Relaxed point defects in BaIrAs2 (C2/m)

Each is one defect in a periodic cell, named by the atoms that it adds and removes. Nearby atoms may have rearranged, and its site needn't be the most stable one. Unless it was free, the lattice is the bulk crystal's, which may come from another functional.

One Ba vacancy (As24Ba11Ir12), relaxed in r2SCAN:
47
Lattice="-0.3983 -4.6368 9.169 8.651 6.9553 0.0742 -9.0493 2.3184 9.0948" pbc="T T T"
Ir 5.297 4.631 1.247
As 0.733 2.114 3.185
Ir 3.121 2.315 3.411
Ba -1.937 0.001 3.477
As 4.151 4.636 3.499
Ba 1.528 0.001 5.669
As 4.082 2.32 5.749
Ba 1.534 4.607 5.666
Ir -3.581 2.316 5.766
As -1.115 2.338 5.841
Ir 5.1 4.635 5.832
As 4.068 6.949 5.764
As 7.551 4.622 5.961
As 0.5 2.31 7.903
As 0.509 6.968 7.936
As 0.486 -2.321 7.971
As -4.756 2.322 8.01
Ir 2.97 2.324 8.005
Ir 2.925 6.95 8.001
Ba -2.159 0.023 8.075
As 3.972 0.001 8.069
Ba -2.167 4.63 8.076
As 3.969 4.634 8.079
Ba 6.573 2.305 8.232
Ir -3.746 -2.31 10.339
As -4.819 0.005 10.26
Ba 1.339 0.016 10.27
Ir -3.808 2.323 10.334
As 3.876 2.32 10.35
As -4.822 4.64 10.261
Ba 1.332 4.628 10.267
As -1.288 -2.195 10.41
As -1.397 2.325 10.447
As -1.294 6.817 10.432
As -8.324 0.218 12.274
Ir -5.932 0.006 12.501
As -4.902 -2.315 12.593
As -4.934 2.318 12.574
As 0.274 2.315 12.565
Ir 2.748 2.321 12.604
Ba -2.378 0.001 12.676
Ba -2.37 4.636 12.69
As -4.987 0.01 14.844
Ba 1.128 4.665 14.849
Ir -3.946 2.326 14.907
As -1.488 2.315 14.997
Ir -6.128 0.006 17.1
